Relaxed structures: I-4 ZnAl2Se4(100) on I-42d SiO2(001)

2 cells of ZnAl2Se4(100) on 5 of SiO2(001), with [010] along [120]; the film is strained by +0.7% and −1.5% in the plane and +0.5% along its normal. The learned potential PET-MAD placed the film on the substrate, for up to three pairs of terminations. DFT then relaxed up to 6 Å on each side of the interface, with the rest of the substrate held and the rest of the film rigid, and the same atoms of each slab alone.

The interface (28 Al, 100 O, 56 Se, 50 Si and 14 Zn atoms), relaxed in r2SCAN+rVV10:
248
Lattice="4.8856 9.7713 0 -9.7713 4.8856 0 0 0 51.2" pbc="T T F"
O -2.706 3.161 6.643
O -7.592 8.046 6.643
O -2.706 8.046 6.643
O 2.179 8.046 6.643
O -2.706 12.932 6.643
Si -7.086 4.274 7.53
Si -2.2 4.274 7.53
Si -7.086 9.159 7.53
Si -2.2 9.159 7.53
Si 2.685 9.16 7.53
O -5.567 4.529 7.945
O -0.682 4.529 7.945
O -5.567 9.415 7.945
O -0.682 9.415 7.945
O 4.204 9.415 7.945
O -7.985 5.303 8.389
O -3.099 5.303 8.389
O 1.787 5.303 8.389
O -3.099 10.188 8.389
O 1.787 10.188 8.389
Si -9.439 5.085 9.068
Si -4.553 5.085 9.068
Si 0.332 5.085 9.068
Si -4.553 9.971 9.068
Si 0.332 9.971 9.068
O -0.257 1.563 9.684
O -5.143 6.449 9.684
O -0.258 6.449 9.684
O -5.143 11.335 9.684
O -0.258 11.335 9.684
O -4.333 3.999 10.244
O 0.553 3.999 10.244
O -4.333 8.884 10.244
O 0.553 8.884 10.244
O -4.333 13.77 10.244
Si -4.828 2.606 10.877
Si 0.057 2.606 10.877
Si -4.828 7.492 10.877
Si 0.057 7.492 10.877
Si -4.828 12.377 10.877
O -1.257 2.931 11.744
O -6.142 7.817 11.744
O -1.257 7.817 11.744
O 3.629 7.817 11.744
O -1.257 12.702 11.744
O -3.687 1.95 11.808
O -8.572 6.836 11.808
O -3.687 6.836 11.808
O 1.199 6.835 11.808
O -3.687 11.721 11.808
Si -2.443 2.443 12.71
Si -7.329 7.329 12.71
Si -2.443 7.329 12.71
Si 2.443 7.329 12.71
Si -2.443 12.214 12.71
O -1.916 1.221 13.623
O -2.97 3.664 13.623
O -6.801 6.107 13.623
O -1.916 6.107 13.623
O 2.97 6.107 13.623
O -7.856 8.55 13.623
O -2.97 8.55 13.623
O 1.916 8.55 13.623
O -1.916 10.993 13.623
O -2.97 13.436 13.623
Si -7.329 4.886 14.535
Si -2.443 4.886 14.535
Si 2.443 4.886 14.535
Si -2.443 9.771 14.535
Si 2.443 9.771 14.535
O -6.107 4.359 15.447
O -1.221 4.359 15.447
O -8.55 5.413 15.447
O -3.664 5.413 15.447
O 1.221 5.413 15.447
O -6.107 9.244 15.447
O -1.221 9.244 15.447
O 3.664 9.244 15.447
O -3.664 10.299 15.447
O 1.221 10.299 15.447
Si 0 0 16.359
Si -4.886 4.886 16.359
Si 0 4.886 16.359
Si -4.886 9.771 16.359
Si 0 9.771 16.359
O -0.527 1.221 17.272
O -4.359 3.664 17.272
O 0.527 3.664 17.272
O -5.413 6.107 17.272
O -0.527 6.107 17.272
O -4.359 8.55 17.272
O 0.527 8.55 17.272
O -5.413 10.993 17.272
O -0.527 10.993 17.272
O -4.359 13.435 17.272
Si -4.886 2.443 18.184
Si 0 2.443 18.184
Si -4.886 7.329 18.184
Si 0 7.329 18.184
Si -4.886 12.214 18.184
O -3.662 1.854 19.04
O -3.661 6.726 19.029
O -1.27 7.918 18.982
O -3.627 11.669 19.042
O -1.244 2.936 19.104
O -6.093 7.868 19.093
O -1.209 12.767 19.088
O -8.567 6.919 19.18
O 1.174 6.935 19.228
O 3.692 7.711 19.203
Si -2.451 7.331 19.89
Si -2.545 2.533 19.98
Si -7.244 7.261 20.046
Si -2.394 12.126 19.971
Si 2.442 7.331 20.166
O -3.224 3.868 20.618
O -6.738 5.879 20.699
O -1.792 10.843 20.749
O -1.853 6.152 20.8
O -3.054 8.517 20.786
O -2.908 13.236 21.016
O -2.163 1.454 21.106
O 2.713 6.067 21.146
O 2.202 8.622 21.102
O -7.478 8.345 21.212
Si -2.576 4.97 21.616
Si -2.394 9.676 21.682
Si -7.238 4.774 21.769
Si 2.459 9.927 22.025
Si -7.311 9.675 22.108
O -1.409 4.168 22.351
O -3.617 10.276 22.536
O -3.689 5.646 22.595
O -1.235 9.036 22.612
O -5.945 4.381 22.663
O -8.399 5.351 22.686
O 1.146 10.099 22.945
O 1.094 4.868 22.977
O 3.725 9.823 23.009
O -6.064 9.603 23.164
Si -0.23 4.028 23.431
Si 0.119 0.833 23.648
O 0.026 2.456 23.552
Si -4.854 5.104 23.599
Si -0.226 9.725 23.689
Si -4.594 9.939 23.757
Se -1.015 11.726 24.271
Se -6.227 6.707 24.617
O -4.167 4.243 24.744
O -3.967 8.854 24.774
Se -4.663 11.962 24.839
O 0.008 8.724 24.934
O -9.447 5.296 25.161
Se -0.897 5.069 25.288
Al -2.981 4.265 25.984
Al -4.615 7.774 25.973
Al -2.483 11.793 26.041
Zn -8.007 5.861 26.194
Al -0.446 8.632 26.548
Zn -5.8 11.296 26.778
Se -2.743 2.153 27.311
Se -3.769 6.034 27.426
Se 1.075 3.065 27.519
Se -7.317 3.971 27.549
Se -1.67 10.217 27.736
Se 0.125 6.76 27.796
Se 3.356 8.446 27.777
Se -5.193 9.286 27.778
Al -0.882 2.57 28.822
Zn 0.347 11.271 28.893
Zn -1.998 6.333 29.048
Al -4.348 13.625 29.01
Al -7.056 8.627 29.098
Al 1.736 7.6 29.311
Se -0.255 0.779 30.358
Se -5.13 3.354 30.402
Se -1.374 4.372 30.38
Se -6.24 6.785 30.376
Se -2.674 8.22 30.439
Se -3.813 11.718 30.37
Se 2.127 5.597 30.546
Se 1.077 9.497 30.556
Al -3.244 3.841 31.819
Zn -8.14 6.282 31.826
Al -4.473 7.505 31.833
Al -0.801 8.726 31.819
Zn -5.697 11.167 31.826
Al -2.03 12.39 31.833
Se -2.587 1.961 33.15
Se 0.991 3.324 33.204
Se -3.959 5.63 33.234
Se -0.144 6.847 33.15
Se 3.433 8.209 33.204
Se -1.516 10.515 33.234
Se -7.436 4.448 33.295
Se -4.993 9.333 33.295
Al -0.809 2.619 34.617
Zn -2.033 6.282 34.611
Al 1.634 7.505 34.617
Al -6.908 8.726 34.604
Zn 0.41 11.167 34.611
Al -4.465 13.612 34.604
Se -6.251 6.847 35.935
Se -3.808 11.733 35.935
Se -0.295 0.744 36.019
Se -5.117 3.324 35.988
Se 2.148 5.63 36.019
Se -2.674 8.209 35.988
Se -1.329 4.448 36.08
Se 1.114 9.333 36.08
Al -3.244 3.841 37.388
Zn -8.14 6.282 37.395
Al -4.473 7.505 37.402
Al -0.801 8.726 37.388
Zn -5.697 11.167 37.395
Al -2.03 12.39 37.402
Se -2.587 1.961 38.719
Se -0.144 6.847 38.719
Se 0.991 3.324 38.773
Se -3.959 5.63 38.803
Se 3.433 8.209 38.773
Se -1.516 10.515 38.803
Se -7.46 4.446 38.857
Se -5.017 9.332 38.857
Al -0.803 2.6 40.182
Zn -2.01 6.291 40.167
Al 1.64 7.486 40.182
Al -6.928 8.714 40.189
Zn 0.433 11.177 40.167
Al -4.485 13.6 40.189
Se -5.214 3.268 41.541
Se -6.177 6.88 41.503
Se -2.771 8.153 41.541
Se -3.734 11.765 41.503
Se -0.305 0.748 41.612
Se 2.138 5.634 41.612
Se -1.319 4.433 41.67
Se 1.124 9.318 41.67
Al -3.479 4.362 42.626
Al -1.036 9.248 42.626
Zn -7.896 5.765 42.731
Zn -5.453 10.65 42.731
Al -4.523 7.552 43.21
Al -2.08 12.438 43.21
Se -3.785 5.671 44.452
Se -1.342 10.557 44.452
Se -7.642 4.404 44.561
Se -5.199 9.29 44.561

The strained slab of I-4 ZnAl2Se4(100) alone (28 Al, 56 Se and 14 Zn atoms), relaxed in r2SCAN+rVV10:
98
Lattice="4.8856 9.7713 0 -9.7713 4.8856 0 0 0 33.6" pbc="T T F"
Se -6.33 7.002 6.854
Se -3.887 11.888 6.854
Se -5.033 3.158 6.971
Se -2.591 8.042 6.969
Al -4.539 7.511 8.211
Al -2.096 12.397 8.211
Zn -7.579 6.4 8.682
Zn -5.136 11.286 8.684
Al -3.803 3.709 8.792
Al -1.361 8.594 8.79
Se -2.557 1.938 9.742
Se -0.114 6.824 9.742
Se 0.993 3.337 9.802
Se 3.436 8.22 9.803
Se -7.441 4.359 9.912
Se -3.958 5.752 9.882
Se -4.996 9.245 9.913
Se -1.516 10.636 9.882
Al -0.787 2.627 11.233
Al 1.655 7.513 11.233
Al -6.914 8.751 11.228
Al -4.471 13.635 11.228
Zn -2.007 6.251 11.253
Zn 0.436 11.137 11.252
Se -0.303 0.761 12.647
Se -5.104 3.325 12.602
Se 2.14 5.647 12.648
Se -6.258 6.852 12.556
Se -2.661 8.211 12.602
Se -3.816 11.736 12.556
Se -1.318 4.435 12.709
Se 1.123 9.32 12.71
Al -3.244 3.846 14.004
Zn -8.14 6.287 14.011
Al -4.473 7.51 14.018
Al -0.801 8.732 14.004
Zn -5.697 11.173 14.011
Al -2.03 12.396 14.018
Se -2.587 1.967 15.335
Se -0.144 6.853 15.335
Se 0.991 3.329 15.389
Se -3.959 5.635 15.419
Se 3.433 8.215 15.389
Se -1.516 10.521 15.419
Se -7.436 4.453 15.48
Se -4.993 9.339 15.48
Al -0.809 2.625 16.802
Zn -2.033 6.287 16.795
Al 1.634 7.51 16.802
Al -6.908 8.732 16.788
Zn 0.41 11.173 16.795
Al -4.465 13.618 16.788
Se -6.251 6.853 18.119
Se -3.808 11.738 18.119
Se -0.295 0.75 18.204
Se -5.117 3.329 18.173
Se 2.148 5.635 18.204
Se -2.674 8.215 18.173
Se -1.329 4.453 18.264
Se 1.114 9.339 18.264
Al -3.244 3.846 19.573
Zn -8.14 6.287 19.58
Al -4.473 7.51 19.587
Al -0.801 8.732 19.573
Zn -5.697 11.173 19.58
Al -2.03 12.396 19.587
Se -2.587 1.967 20.904
Se -0.144 6.853 20.904
Se 0.991 3.329 20.958
Se -7.46 4.452 21.042
Se -3.959 5.635 20.988
Se 3.433 8.215 20.958
Se -5.017 9.337 21.042
Se -1.516 10.521 20.988
Al -0.803 2.606 22.367
Zn -2.01 6.297 22.352
Al 1.64 7.492 22.367
Al -6.928 8.72 22.374
Zn 0.433 11.182 22.352
Al -4.485 13.605 22.374
Se -5.214 3.273 23.726
Se -6.177 6.885 23.688
Se -2.771 8.159 23.726
Se -3.734 11.771 23.688
Se -0.305 0.754 23.797
Se 2.138 5.639 23.797
Se -1.319 4.438 23.855
Se 1.124 9.324 23.855
Al -3.479 4.368 24.811
Al -1.036 9.254 24.811
Zn -7.896 5.771 24.916
Zn -5.453 10.656 24.916
Al -4.523 7.558 25.395
Al -2.08 12.443 25.395
Se -3.785 5.677 26.636
Se -1.342 10.562 26.636
Se -7.642 4.41 26.745
Se -5.199 9.296 26.745
